Relaxed structures from a DFT study of an O vacancy near the interface of amorphous Al2O3 on amorphous InGa3Zn2O8

They can include metastable forms and reference structures, such as a clean host or a free molecule. Learned potentials proposed many of the starting structures, and made any amorphous part.

A periodic cell (Al52Ga30In10O157Zn20, charge -1, net moment 1 μB), relaxed in r2SCAN:
269
Lattice="11 0 0 0 11 0 0 0 25.3497" pbc="T T T"
Ga 8.368 3.952 0.232
O 7.871 9.383 0.208
O 0.276 9.9 0.278
In 2.5 3.905 0.466
Zn 3.578 0.669 0.692
O 5.576 7.204 0.687
Zn 7.602 0.341 0.756
Ga 9.58 9.086 0.944
Ga 5.53 5.246 0.97
Ga 3.439 7.363 1.008
O 3.673 5.482 1.149
O 5.767 3.196 1.204
O 8.951 5.501 1.158
O 1.514 7.733 1.194
In 0.003 6.186 1.299
O 8.987 2.847 1.581
O 2.976 2.279 1.689
Zn 10.932 2.841 1.729
O 3.288 10.088 1.73
O 0.347 0.958 1.766
Zn 1.427 9.725 1.925
O 8.986 10.551 2.144
O 6.28 0.352 2.196
O 0.812 4.435 2.345
O 9.882 7.811 2.35
Ga 6.056 2.104 2.622
O 6 5.533 2.797
Zn 8.304 6.447 2.778
O 3.926 7.823 2.795
O 7.232 8.033 3.072
Ga 10.292 0.351 3.206
Zn 8.735 3.714 3.26
Ga 5.614 7.301 3.374
Ga 2.839 2.002 3.48
Ga 3.832 9.845 3.469
In 7.283 10.035 3.535
O 0.412 9.838 3.647
O 4.665 2.534 3.872
O 7.334 2.485 3.891
Zn 4.781 4.573 3.905
O 0.947 6.689 3.86
Ga 10.739 8.076 3.995
O 2.859 0.329 4.138
Ga 1.288 4.78 4.121
O 10.063 1.897 4.258
O 8.745 5.28 4.291
Zn 2.787 7.127 4.344
O 5.399 9.768 4.438
O 1.788 2.927 4.624
O 3.123 5.211 4.672
O 8.746 10.709 4.918
O 2.925 8.909 5.068
Ga 8.355 1.563 5.168
O 5.149 7.237 5.19
Zn 1.623 10.411 5.248
Ga 5.489 2.458 5.583
O 5.943 4.253 5.604
O 10.104 8.02 5.682
Zn 10.793 2.823 5.936
O 0.559 4.669 5.878
O 6.671 1.12 6
Ga 4.567 8.86 6.024
In 7.87 5.005 6.211
Zn 4.852 5.82 6.392
O 8.796 2.873 6.479
In 2.455 3.803 6.615
Zn 10.829 6.342 6.633
O 4.087 2.397 6.789
In 9.293 9.659 6.754
O 0.648 10.307 6.841
O 4.545 10.46 7.072
O 7.222 9.236 7.254
Ga 6.34 10.829 7.291
O 1.033 2.368 7.541
O 9.255 5.752 7.489
O 1.442 7.022 7.531
O 6.377 6.019 7.62
O 3.716 5.058 7.743
O 4.288 8.076 7.819
Ga 0.981 8.72 7.858
O 9.076 0.324 8.136
Zn 1.499 0.42 8.328
Ga 4.533 1.938 8.505
In 8.139 2.246 8.464
O 10.223 8.803 8.514
O 6.232 1.167 8.633
Zn 3.034 6.701 8.688
In 6.286 7.839 8.733
Ga 3.935 9.807 8.811
Ga 5.518 4.835 8.94
O 2.113 9.536 9.024
O 7.198 4.016 9.094
O 3.372 0.723 9.208
Ga 0.425 2.77 9.276
Zn 8.866 5.175 9.259
O 9.702 3.293 9.537
O 4.58 3.328 9.707
O 5.578 9.644 9.744
Ga 9.715 0.013 9.883
O 1.708 3.976 9.855
O 4.912 6.321 9.918
O 7.879 7.242 9.949
O 0.343 0.981 9.956
Ga 9.594 7.9 9.955
O 10.237 6.252 10.391
Zn 6.44 0.255 10.46
O 8.251 1.056 10.562
O 2.368 7.035 10.758
Ga 3.13 3.266 10.9
O 9.761 9.49 11.024
Zn 3.06 0.829 11.203
In 0.928 5.438 11.203
O 3.307 9.924 11.506
In 9.134 2.676 11.628
Zn 7.733 6.287 11.661
Ga 4.258 6.481 11.658
O 5.333 0.921 11.986
O 0.033 3.502 12.016
O 3.417 4.762 12.024
Ga 2.221 8.518 11.955
O 8.165 4.488 12.141
O 5.986 6.915 12.354
Ga 0.943 1.469 12.676
Zn 4.73 10.09 12.707
O 10.13 1.105 12.806
Ga 9.842 9.117 12.848
O 3.524 7.63 13.044
O 8.487 7.814 12.984
O 0.611 8.311 12.959
Ga 6.088 1.924 13.306
O 0.689 5.612 13.297
O 1.635 10.917 13.367
O 7.921 2.151 13.632
O 5.903 3.716 13.624
Ga 6.753 8.07 13.574
Zn 4.04 4.204 13.716
Al 0.141 4.019 13.784
Al 7.785 4.08 13.813
O 6.325 9.92 13.754
O 1.319 2.695 13.981
Al 0.699 7.054 14.239
O 9.636 10.018 14.442
Ga 9.39 0.963 14.552
O 9.516 4.028 14.555
O 7.458 5.605 14.775
Al 3.713 7.522 14.866
O 5.446 1.356 15.035
O 4.167 5.717 15.029
O 3.381 9.382 15.045
Al 1.942 10.498 15.01
O 5.762 7.593 15.116
O 2.062 6.83 15.277
O 10.328 7.279 15.295
Al 6.406 10.867 15.288
O 3.267 3.435 15.468
Al 5.844 5.769 15.631
Al 8.779 6.475 15.677
Al 1.477 2.487 15.757
O 0.812 4.27 15.816
Al 2.498 5.131 15.829
O 7.998 0.378 15.861
O 10.518 1.897 15.87
Al 9.954 8.987 15.931
O 2.299 0.93 15.981
O 0.684 9.647 16.001
Al 4.771 2.696 16.109
O 8.261 8.191 16.066
Al 9.841 3.574 16.344
O 5.83 4.103 16.455
O 5.743 9.803 16.495
Al 6.601 8.207 16.738
Al 4.061 9.411 16.704
O 8.135 2.872 16.938
O 9.011 5.187 16.901
O 4.023 7.685 16.949
O 6.675 6.359 17.189
Al 8.009 1.207 17.444
Al 7.348 4.416 17.353
O 4.371 1.937 17.616
O 2.612 5.305 17.576
O 1.608 2.568 17.725
Al 1.181 9.64 17.728
O 2.931 10.215 17.659
Al 2.739 1.036 17.879
Al 2.894 6.983 18.117
O 10.232 9.128 18.071
O 10.393 3.486 18.169
O 1.445 7.976 18.212
O 6.591 0.613 18.31
Al 1.251 4.335 18.334
O 9.418 0.825 18.446
Al 10.985 1.812 18.497
O 6.904 8.539 18.457
O 0.947 0.222 18.553
O 0.186 5.743 18.567
Al 9.531 5.067 18.944
Al 7.308 6.83 18.928
Al 10.811 7.45 18.94
O 7.585 4.78 19.073
O 9.056 6.874 19.069
Al 5.199 1.567 19.186
Al 9.527 10.265 19.323
Al 6.439 10.062 19.391
O 3.457 0.962 19.643
O 4.777 9.36 19.627
O 3.522 6.798 19.738
O 6.035 2.911 20.115
O 1.948 4.247 20.053
O 6.019 6.437 20.083
O 0.542 1.916 20.215
O 8.036 10.104 20.209
Al 1.058 0.167 20.455
Al 6.206 4.698 20.531
O 5.766 0.467 20.601
Al 4.968 7.839 20.62
O 2.176 9.759 20.578
O 9.859 4.709 20.666
O 0.254 7.514 20.66
Al 3.853 10.496 20.657
Al 3.007 5.5 20.801
O 10.513 10.338 20.753
Al 1.366 3.037 21.243
O 4.428 4.597 21.371
Al 6.635 1.811 21.483
Al 0.105 5.846 21.532
Al 1.796 8.168 21.527
O 6.33 8.606 21.552
O 1.865 6.257 21.907
O 3.661 8.195 21.871
Al 7.685 9.583 21.878
O 8.318 2.352 21.968
O 7.256 4.886 22.026
Al 8.944 4.22 22.146
O 2.751 2.46 22.248
O 1.08 0.428 22.251
O 0.475 3.986 22.399
O 3.983 10.94 22.468
Al 10.699 10.195 22.585
Al 4.191 3.408 22.672
O 9.171 9.067 22.705
O 7.163 0.118 22.819
O 5.684 2.471 22.836
O 9.836 6.057 22.752
Al 2.55 0.833 23.043
O 0.892 8.845 23.03
Al 6.641 5.778 23.446
O 5.064 6.386 23.38
Al 8.508 1.368 23.466
Al 4.275 7.906 23.478
Al 5.438 10.816 23.525
Al 9.312 7.49 23.561
O 10.013 0.481 23.863
O 9.309 3.78 23.938
O 7.635 7.131 24.035
Al 0.08 3.962 24.088
O 5.455 9.147 24.114
O 4.084 3.5 24.43
O 2.948 8.024 24.628
O 2.141 0.551 24.694
Al 5.741 2.599 24.779
O 6.689 4.6 24.831
Al 1.119 8.399 24.79
O 5.132 0.876 24.891
O 7.558 1.905 24.866
O 0.952 5.166 25.016
O 10.337 7.708 24.992
O 0.545 2.589 25.091
Al 6.644 8.221 25.072
Al 0.436 0.75 25.25

A periodic cell (Al52Ga30In10O157Zn20, charge +2), relaxed in r2SCAN:
269
Lattice="11 0 0 0 11 0 0 0 25.3497" pbc="T T T"
Ga 8.317 3.833 0.192
O 7.783 9.357 0.253
O 0.23 9.857 0.272
In 2.506 3.896 0.433
Zn 3.545 0.625 0.691
Zn 7.414 0.298 0.751
O 5.546 7.187 0.779
Ga 9.523 9.076 0.914
Ga 5.51 5.25 1.06
Ga 3.402 7.335 1.11
O 3.64 5.449 1.241
O 8.852 5.385 1.237
In 10.9 6.145 1.24
O 1.457 7.679 1.248
O 5.732 3.207 1.253
O 9.03 2.759 1.537
O 0.357 0.945 1.707
O 2.949 2.268 1.697
Zn 10.975 2.841 1.654
O 3.304 10.038 1.776
Zn 1.435 9.669 1.865
O 8.918 10.497 2.183
O 6.249 0.395 2.338
O 9.806 7.77 2.315
O 0.705 4.462 2.415
Ga 6.016 2.166 2.701
Zn 8.2 6.478 2.751
O 5.916 5.561 2.949
O 3.845 7.778 2.979
Ga 10.277 0.353 3.077
Zn 8.738 3.809 3.075
O 7.161 7.979 3.319
Ga 2.812 2.007 3.479
Ga 3.818 9.793 3.53
O 0.38 9.831 3.565
In 7.24 10.003 3.592
Ga 5.521 7.303 3.656
O 7.324 2.668 3.897
Ga 10.666 8.095 3.927
O 4.606 2.615 3.96
Zn 4.67 4.64 4.02
O 0.877 6.698 4.085
O 2.915 0.345 4.162
O 10.029 1.801 4.226
Ga 1.214 4.793 4.163
O 8.794 5.287 4.236
O 5.356 9.668 4.57
O 1.72 2.882 4.654
Zn 2.688 7.138 4.665
O 3.028 5.168 4.881
O 8.588 10.741 5.031
Ga 8.28 1.594 5.069
Zn 1.535 10.462 5.094
O 2.864 8.973 5.228
O 4.991 7.184 5.507
O 9.971 8.11 5.586
Ga 5.367 2.524 5.685
Zn 10.811 2.776 5.746
O 5.862 4.313 5.794
O 6.558 1.177 5.919
O 0.492 4.604 5.952
In 7.887 4.928 6.056
Ga 4.462 8.9 6.207
O 8.803 2.829 6.441
Zn 10.776 6.444 6.411
In 2.405 3.831 6.651
O 0.531 10.413 6.665
Zn 4.828 5.761 6.818
In 9.311 9.74 6.773
O 4.047 2.445 6.978
O 1.493 7.185 7.153
Ga 6.291 10.922 7.228
O 9.207 5.806 7.306
O 7.248 9.382 7.341
O 4.524 10.468 7.31
Ga 0.965 8.841 7.613
O 1.246 2.272 7.699
O 6.46 5.957 7.878
Zn 1.737 0.466 8.006
O 3.376 5.145 8.064
O 4.327 8.11 8.142
O 9.459 0.33 8.337
O 10.271 8.612 8.321
In 8.42 2.166 8.415
O 6.388 1.251 8.595
Zn 2.74 6.965 8.635
Ga 4.619 1.95 8.681
In 6.404 7.967 8.73
O 2.101 9.746 8.743
Zn 9.333 5.142 9.029
Ga 3.95 9.85 9.179
O 10.044 3.282 9.348
Ga 6.203 4.869 9.345
Ga 0.734 2.67 9.45
O 7.723 3.932 9.506
O 3.565 0.788 9.611
O 4.95 3.474 9.637
Ga 9.688 7.988 9.898
Ga 3.571 4.639 10.037
O 7.932 7.474 9.977
O 5.799 9.703 9.992
O 1.837 3.984 10.077
Ga 9.908 0.166 10.151
O 5.021 6.065 10.203
O 10.191 6.271 10.369
Zn 6.58 0.451 10.47
O 0.529 1.144 10.547
O 2.087 6.98 10.539
O 8.382 1.216 10.582
O 9.992 9.513 10.97
O 3.53 9.487 11.161
In 8.867 3.111 11.349
In 0.809 5.383 11.268
Zn 3.464 0.412 11.684
Zn 8.017 6.631 11.733
O 5.357 1.001 11.914
Ga 2.282 8.302 11.86
O 3.579 4.866 11.97
Ga 4.675 6.398 12.022
Zn 5.433 9.296 11.969
O 10.754 3.512 12.063
O 8.029 4.795 12.185
O 6.184 7.415 12.371
Ga 0.697 1.402 12.506
O 10.128 0.509 12.858
Ga 10.008 9.432 12.892
O 2.039 0.128 13.043
O 3.553 7.519 12.996
O 8.735 7.984 12.99
O 0.759 8.45 13.022
Ga 6.13 1.935 13.276
O 0.577 5.657 13.288
O 7.989 2.249 13.446
O 5.888 3.733 13.568
Zn 3.969 4.072 13.636
O 6.458 9.934 13.658
O 1.194 2.61 13.802
Al 0.06 4.037 13.842
Al 7.73 4.151 13.801
Ga 7.133 8.191 13.94
Al 0.674 7.112 14.257
Ga 9.325 0.878 14.582
O 9.426 4.152 14.609
O 9.552 9.959 14.636
O 7.391 5.657 14.754
Al 3.724 7.508 14.839
Al 2.027 10.492 14.8
O 5.408 1.368 14.946
O 4.152 5.673 14.944
O 3.389 9.347 14.963
O 5.704 7.577 15.097
O 2.07 6.816 15.221
Al 6.327 10.855 15.188
O 3.232 3.381 15.352
O 10.334 7.232 15.383
Al 1.445 2.455 15.627
O 0.833 4.241 15.628
Al 5.791 5.759 15.633
Al 8.793 6.371 15.656
O 7.874 0.466 15.792
O 2.255 0.9 15.835
O 10.438 1.922 15.757
Al 2.488 5.114 15.751
O 8.119 8.097 15.882
O 0.765 9.612 15.853
Al 9.985 8.931 16.01
Al 4.739 2.674 16.055
Al 9.701 3.521 16.36
O 5.784 4.083 16.414
O 5.726 9.791 16.428
Al 4.043 9.409 16.627
Al 6.504 8.156 16.741
O 8.933 5.155 16.941
O 4.002 7.683 16.921
O 8.051 2.861 16.97
O 6.587 6.321 17.216
Al 7.931 1.183 17.426
Al 7.254 4.41 17.393
O 2.574 5.279 17.504
O 4.337 1.927 17.564
O 1.571 2.537 17.623
Al 1.226 9.644 17.595
O 2.949 10.239 17.593
Al 2.717 1.036 17.829
O 10.165 9.107 17.922
O 10.371 3.45 18.117
Al 2.861 6.963 18.079
O 1.413 7.984 18.144
O 6.532 0.585 18.3
Al 1.24 4.301 18.307
O 9.384 0.786 18.37
O 6.895 8.531 18.423
O 0.924 0.18 18.482
Al 10.96 1.772 18.455
O 0.164 5.709 18.522
Al 9.497 5.054 18.918
Al 7.277 6.82 18.939
Al 10.806 7.419 18.892
O 9.038 6.872 19.031
O 7.539 4.782 19.1
Al 5.156 1.559 19.163
Al 9.489 10.228 19.26
Al 6.406 10.046 19.377
O 3.425 0.955 19.603
O 4.756 9.336 19.629
O 3.468 6.775 19.709
O 1.934 4.204 20.014
O 5.983 2.905 20.105
O 5.983 6.438 20.097
O 0.532 1.872 20.161
O 8.009 10.085 20.186
Al 1.042 0.117 20.406
Al 6.165 4.696 20.543
O 5.723 0.458 20.596
O 9.824 4.69 20.637
O 0.242 7.489 20.611
Al 4.932 7.829 20.634
O 2.181 9.737 20.57
Al 3.849 10.506 20.641
O 10.499 10.273 20.681
Al 2.97 5.476 20.78
Al 1.337 2.997 21.207
O 4.393 4.593 21.387
Al 6.588 1.808 21.471
Al 0.068 5.827 21.498
Al 1.778 8.134 21.502
O 6.293 8.596 21.572
O 1.82 6.217 21.887
O 3.624 8.127 21.89
Al 7.654 9.569 21.862
O 8.274 2.328 21.968
O 7.217 4.864 22.041
Al 8.912 4.199 22.127
O 1.034 0.389 22.217
O 2.712 2.424 22.233
O 0.438 3.947 22.362
Al 10.671 10.149 22.537
O 3.96 10.918 22.471
Al 4.15 3.374 22.66
O 9.805 6.031 22.728
O 9.141 9.04 22.688
O 7.134 0.082 22.839
O 5.642 2.437 22.846
Al 2.507 0.789 23.015
O 0.862 8.8 23.019
Al 8.467 1.328 23.458
Al 6.603 5.737 23.473
O 5.033 6.363 23.476
Al 9.267 7.458 23.535
Al 4.211 7.867 23.512
Al 5.407 10.784 23.535
O 9.985 0.45 23.849
O 9.291 3.763 23.927
Al 0.062 3.926 24.05
O 7.605 7.093 24.065
O 5.388 9.117 24.144
O 4.05 3.458 24.428
O 2.125 0.488 24.679
O 2.904 7.977 24.695
Al 5.707 2.6 24.787
Al 1.082 8.348 24.779
O 5.159 0.836 24.948
O 7.53 1.904 24.876
O 6.642 4.555 24.859
O 0.562 2.557 25.047
O 0.912 5.121 25.027
O 10.286 7.662 24.987
Al 6.576 8.173 25.076
Al 0.406 0.713 25.189

A periodic cell (Al52Ga30In10O157Zn20, charge +1, net moment 1 μB), relaxed in r2SCAN:
269
Lattice="11 0 0 0 11 0 0 0 25.3497" pbc="T T T"
Ga 8.36 3.906 0.222
O 7.856 9.375 0.237
O 0.269 9.897 0.284
In 2.507 3.905 0.435
Zn 7.53 0.316 0.728
Zn 3.576 0.691 0.676
O 5.614 7.196 0.759
Ga 9.575 9.088 0.94
Ga 5.537 5.228 0.962
Ga 3.43 7.34 0.998
O 5.771 3.181 1.21
O 3.68 5.471 1.161
O 8.936 5.462 1.181
O 1.506 7.721 1.199
In 10.974 6.184 1.256
O 8.992 2.824 1.594
O 0.363 0.983 1.74
O 2.97 2.297 1.692
Zn 10.937 2.866 1.683
O 3.295 10.125 1.746
Zn 1.45 9.698 1.888
O 6.272 0.344 2.228
O 8.98 10.545 2.168
O 9.874 7.8 2.35
O 0.774 4.461 2.352
Ga 6.053 2.102 2.631
O 6.016 5.5 2.801
Zn 8.307 6.436 2.778
O 3.93 7.834 2.775
Ga 10.312 0.38 3.14
O 7.253 8.014 3.133
Zn 8.698 3.742 3.223
Ga 5.62 7.281 3.3
Ga 2.827 2.015 3.474
Ga 3.874 9.878 3.459
In 7.303 10.022 3.531
O 0.398 9.839 3.603
O 7.329 2.491 3.905
O 4.657 2.553 3.883
Zn 4.792 4.583 3.919
O 0.955 6.711 3.905
Ga 10.729 8.078 3.98
Ga 1.266 4.806 4.103
O 2.899 0.355 4.166
O 10.068 1.839 4.283
O 8.752 5.267 4.309
Zn 2.814 7.12 4.309
O 5.421 9.789 4.464
O 1.764 2.934 4.628
O 3.117 5.195 4.68
O 2.95 8.899 5.034
O 8.677 10.691 5.001
O 5.146 7.216 5.144
Zn 1.605 10.327 5.112
Ga 8.352 1.556 5.162
Ga 5.464 2.467 5.588
O 5.943 4.25 5.655
O 10.158 8.088 5.698
Zn 10.792 2.872 5.878
O 0.567 4.705 5.879
O 6.659 1.161 6.035
Ga 4.582 8.832 5.981
In 7.897 4.98 6.224
Zn 4.89 5.859 6.417
O 8.819 2.855 6.483
In 2.485 3.898 6.556
Zn 10.867 6.395 6.643
O 4.039 2.374 6.797
In 9.261 9.649 6.784
O 0.846 10.348 6.832
O 4.507 10.447 7.052
O 7.22 9.27 7.317
Ga 6.3 10.836 7.26
O 1.048 2.434 7.516
O 9.293 5.758 7.478
O 1.48 7.091 7.53
O 6.425 6.038 7.63
Zn 1.915 0.692 7.65
O 3.737 5.073 7.75
O 4.335 8.05 7.797
Ga 1.037 8.791 7.889
O 9.238 0.337 8.161
Ga 4.561 1.948 8.515
In 8.188 2.198 8.463
O 10.275 8.827 8.508
O 6.237 1.145 8.638
Zn 3.034 6.687 8.719
In 6.325 7.84 8.781
Ga 3.986 9.732 8.765
Ga 5.618 4.851 8.94
O 7.287 4 9.045
O 3.264 0.778 9.072
O 2.188 9.463 9.144
Zn 8.97 5.122 9.243
Ga 0.501 2.663 9.307
O 9.781 3.205 9.547
O 4.692 3.335 9.694
O 5.565 9.654 9.754
O 1.768 3.865 9.908
O 4.969 6.309 9.924
Ga 9.671 7.879 9.947
Ga 9.761 10.989 9.926
O 7.944 7.279 9.957
O 0.437 0.943 10.185
O 10.297 6.209 10.346
Zn 6.417 0.277 10.494
O 8.273 1.028 10.536
Zn 2.101 10.968 10.539
O 2.358 6.919 10.73
Ga 3.282 3.284 10.891
O 9.881 9.465 11.025
In 0.945 5.342 11.219
O 3.21 9.794 11.536
In 9.093 2.657 11.657
Zn 7.808 6.343 11.696
Ga 4.359 6.43 11.688
O 5.369 1.02 11.973
O 3.485 4.742 12.036
Ga 2.236 8.32 11.997
O 0.04 3.385 12.073
O 8.211 4.519 12.123
O 6.042 6.936 12.338
Zn 4.578 10.345 12.689
O 10.015 1.02 12.817
Ga 0.773 1.515 12.766
Ga 9.862 9.143 12.88
O 8.464 7.898 12.958
O 0.621 8.296 12.993
O 3.538 7.499 13.051
O 1.62 0.002 13.301
Ga 6.09 1.989 13.321
O 0.644 5.604 13.272
O 7.917 2.204 13.625
O 5.918 3.786 13.597
Ga 6.715 8.152 13.554
O 6.23 9.978 13.711
Al 7.798 4.127 13.806
Zn 4.039 4.194 13.763
Al 0.158 4.031 13.874
O 1.369 2.711 13.988
Al 0.667 7.028 14.265
O 9.636 10.016 14.479
Ga 9.337 0.951 14.593
O 9.509 4.035 14.567
O 7.468 5.637 14.765
Al 3.71 7.507 14.877
O 5.424 1.397 15.022
O 3.353 9.389 14.982
Al 1.913 10.513 14.956
O 4.171 5.712 15.057
O 5.753 7.61 15.095
O 2.053 6.812 15.264
O 10.306 7.269 15.319
Al 6.358 10.888 15.262
O 3.267 3.438 15.494
Al 5.856 5.78 15.622
Al 8.749 6.493 15.724
O 7.95 0.395 15.848
O 10.503 1.901 15.841
Al 1.501 2.492 15.773
O 0.815 4.28 15.773
Al 2.504 5.136 15.845
O 2.291 0.919 15.962
Al 9.952 8.984 15.972
O 0.693 9.643 15.976
Al 4.769 2.707 16.138
O 8.245 8.214 16.072
Al 9.803 3.559 16.357
O 5.835 4.109 16.448
O 5.715 9.82 16.47
Al 6.583 8.23 16.728
Al 4.032 9.429 16.652
O 8.12 2.863 16.948
O 8.993 5.177 16.915
O 3.99 7.702 16.912
O 6.674 6.375 17.175
Al 7.335 4.408 17.368
Al 7.985 1.199 17.451
O 4.358 1.937 17.628
O 2.598 5.311 17.585
O 1.603 2.57 17.711
Al 1.185 9.645 17.706
O 2.933 10.215 17.653
Al 2.731 1.028 17.886
O 10.219 9.133 18.036
Al 2.887 6.997 18.114
O 10.388 3.48 18.162
O 1.433 7.982 18.204
O 6.57 0.612 18.313
O 9.408 0.814 18.432
Al 1.249 4.335 18.354
O 6.884 8.554 18.447
O 0.947 0.222 18.541
Al 10.974 1.806 18.5
O 0.177 5.738 18.572
Al 9.518 5.072 18.941
Al 7.297 6.848 18.921
Al 10.807 7.449 18.934
O 7.571 4.787 19.079
O 9.048 6.884 19.051
Al 5.183 1.57 19.201
Al 9.513 10.254 19.315
Al 6.427 10.072 19.388
O 4.777 9.362 19.647
O 3.444 0.958 19.652
O 3.518 6.803 19.731
O 6.02 2.92 20.119
O 1.956 4.238 20.054
O 6.017 6.448 20.084
O 0.541 1.911 20.21
O 8.023 10.088 20.209
Al 1.056 0.159 20.448
Al 6.203 4.71 20.531
O 5.765 0.475 20.612
Al 4.965 7.842 20.626
O 2.173 9.752 20.583
O 9.844 4.714 20.662
O 0.242 7.516 20.654
O 10.508 10.331 20.739
Al 3.846 10.494 20.665
Al 3.005 5.505 20.798
Al 1.369 3.028 21.24
O 4.429 4.617 21.389
Al 6.63 1.823 21.48
Al 0.097 5.845 21.521
Al 1.79 8.159 21.521
O 6.315 8.592 21.596
O 1.854 6.254 21.899
O 3.654 8.173 21.878
Al 7.677 9.573 21.881
O 8.313 2.349 21.971
O 7.25 4.886 22.031
Al 8.938 4.214 22.142
O 1.073 0.422 22.248
O 2.752 2.455 22.25
O 0.468 3.98 22.384
O 3.982 10.929 22.479
Al 10.694 10.186 22.571
Al 4.19 3.406 22.669
O 9.168 9.063 22.707
O 7.167 0.103 22.838
O 5.684 2.468 22.843
O 9.844 6.048 22.761
Al 2.546 0.825 23.034
O 0.885 8.838 23.03
Al 8.505 1.354 23.461
Al 6.642 5.771 23.453
O 5.064 6.385 23.464
Al 4.273 7.907 23.481
Al 5.441 10.802 23.528
Al 9.309 7.484 23.553
O 10.015 0.477 23.866
O 9.309 3.78 23.94
O 7.641 7.12 24.05
Al 0.078 3.972 24.068
O 5.444 9.14 24.146
O 4.088 3.489 24.432
O 2.945 8.024 24.639
O 2.141 0.547 24.69
Al 5.746 2.595 24.772
O 6.688 4.581 24.836
Al 1.114 8.394 24.779
O 5.161 0.862 24.909
O 7.569 1.909 24.872
O 0.956 5.168 25.008
O 10.326 7.704 24.998
O 0.555 2.599 25.075
Al 6.639 8.201 25.078
Al 0.432 0.753 25.221
